Relaxed structures from a DFT study of cyclo[CH(Si)CHCHCHCH] adsorbed on Ru/Si-terminated CsCl-type RuSi(110)

They can include metastable forms and reference structures, such as a clean host or a free molecule. Learned potentials proposed many of the starting structures, and made any amorphous part.

A slab (C5H5Ru32Si33), relaxed in rev-vdW-DF2 with the first 32 atoms held:
75
Lattice="10.1525 0 0 -3.3842 9.5719 0 0 0 22.5" pbc="T T F"
Ru 0.846 1.196 6
Si 3.384 1.196 6
Ru 5.922 1.196 6
Si 8.46 1.196 6
Si 0 3.59 6
Ru 2.538 3.59 6
Si 5.076 3.59 6
Ru 7.614 3.59 6
Ru -0.846 5.982 6
Si 1.692 5.982 6
Ru 4.23 5.982 6
Si 6.768 5.982 6
Si -1.692 8.375 6
Ru 0.846 8.375 6
Si 3.384 8.375 6
Ru 5.922 8.375 6
Si 0 0 8.072
Ru 2.538 0 8.072
Si 5.076 0 8.072
Ru 7.614 0 8.072
Ru -0.846 2.393 8.072
Si 1.692 2.393 8.072
Ru 4.23 2.393 8.072
Si 6.768 2.393 8.072
Si -1.692 4.786 8.072
Ru 0.846 4.786 8.072
Si 3.384 4.786 8.072
Ru 5.922 4.786 8.072
Ru -2.538 7.179 8.072
Si 0 7.179 8.072
Ru 2.538 7.179 8.072
Si 5.076 7.179 8.072
Ru 0.865 1.175 10.116
Ru 5.934 1.199 10.136
Ru 2.564 3.578 10.116
Ru 7.615 3.579 10.081
Ru -0.836 5.986 10.081
Ru 4.188 6.006 10.128
Ru 0.848 8.364 10.135
Ru 5.886 8.407 10.129
Si 3.358 1.215 10.213
Si 8.472 1.206 10.211
Si -0.007 3.593 10.159
Si 5.096 3.617 10.155
Si 1.687 5.968 10.211
Si 6.792 5.965 10.17
Si -1.712 8.347 10.156
Si 3.399 8.364 10.211
Si 1.761 9.522 12.034
Ru -0.84 2.43 12.124
Ru 0.812 4.766 12.123
Ru 5.932 4.78 12.111
Ru -2.53 7.171 12.111
Ru 4.232 2.395 12.216
Si 5.139 7.133 12.158
Ru -0.848 9.569 12.216
Si 0.024 0.02 12.264
Si 1.655 2.418 12.254
Si 6.775 2.406 12.255
Si 3.372 4.755 12.263
Si -0.012 7.167 12.254
Ru 2.558 7.203 12.31
Ru 4.214 9.541 12.312
Si 8.452 4.791 12.357
Si 3.925 0.816 13.989
C 3.409 7.436 14.41
C 4.273 8.651 14.411
C 6.821 0.224 14.497
C 2.054 7.85 14.498
H 3.779 6.47 14.756
H 5.307 8.618 14.757
C 2.01 9.344 14.792
H 7.18 1.179 14.881
H 1.269 7.196 14.877
H 1.856 9.454 15.888

A slab (C5H5Ru32Si33), relaxed in rev-vdW-DF2 with the first 32 atoms held:
75
Lattice="10.1525 0 0 -3.3842 9.5719 0 0 0 22.5" pbc="T T F"
Ru 0.846 1.196 6
Si 3.384 1.196 6
Ru 5.922 1.196 6
Si 8.46 1.196 6
Si 0 3.59 6
Ru 2.538 3.59 6
Si 5.076 3.59 6
Ru 7.614 3.59 6
Ru -0.846 5.982 6
Si 1.692 5.982 6
Ru 4.23 5.982 6
Si 6.768 5.982 6
Si -1.692 8.375 6
Ru 0.846 8.375 6
Si 3.384 8.375 6
Ru 5.922 8.375 6
Si 0 0 8.072
Ru 2.538 0 8.072
Si 5.076 0 8.072
Ru 7.614 0 8.072
Ru -0.846 2.393 8.072
Si 1.692 2.393 8.072
Ru 4.23 2.393 8.072
Si 6.768 2.393 8.072
Si -1.692 4.786 8.072
Ru 0.846 4.786 8.072
Si 3.384 4.786 8.072
Ru 5.922 4.786 8.072
Ru -2.538 7.179 8.072
Si 0 7.179 8.072
Ru 2.538 7.179 8.072
Si 5.076 7.179 8.072
Ru 0.826 1.209 10.117
Ru 5.924 1.197 10.089
Si 8.434 1.159 10.147
Ru 2.52 3.606 10.121
Ru 7.634 3.574 10.118
Ru -0.826 5.971 10.12
Si 1.718 6.02 10.142
Ru 4.231 5.983 10.088
Ru 0.847 8.376 10.088
Ru 5.922 8.377 10.089
Si 3.394 1.188 10.179
Si 0.001 3.591 10.208
Si 5.076 3.588 10.184
Si 6.757 5.988 10.18
Si -1.693 8.374 10.184
Si 3.383 8.374 10.181
Ru 4.252 2.383 12.129
Ru 5.898 4.789 12.127
Ru 2.534 7.173 12.121
Ru 7.598 7.197 12.129
Ru -0.834 9.549 12.127
Ru 4.228 9.569 12.122
Si 1.763 2.337 12.2
Ru -0.838 2.401 12.198
Ru 0.84 4.782 12.206
Si 8.386 4.834 12.204
Si 0.005 0.012 12.293
Si 6.779 2.401 12.293
Si 3.372 4.774 12.302
Si -0.007 7.165 12.302
Si 5.072 7.176 12.281
Si 1.691 9.567 12.282
Si 0.005 3.574 14.017
C 0.711 3.208 15.938
H 1.001 1 15.956
C 0.321 1.847 16.041
H 1.721 3.607 16.017
C -0.526 4.005 15.977
C 9.074 1.779 16.147
C 8.553 3.081 16.108
H 7.498 3.351 16.084
H -0.576 5.086 16.1
H 8.486 0.864 16.156
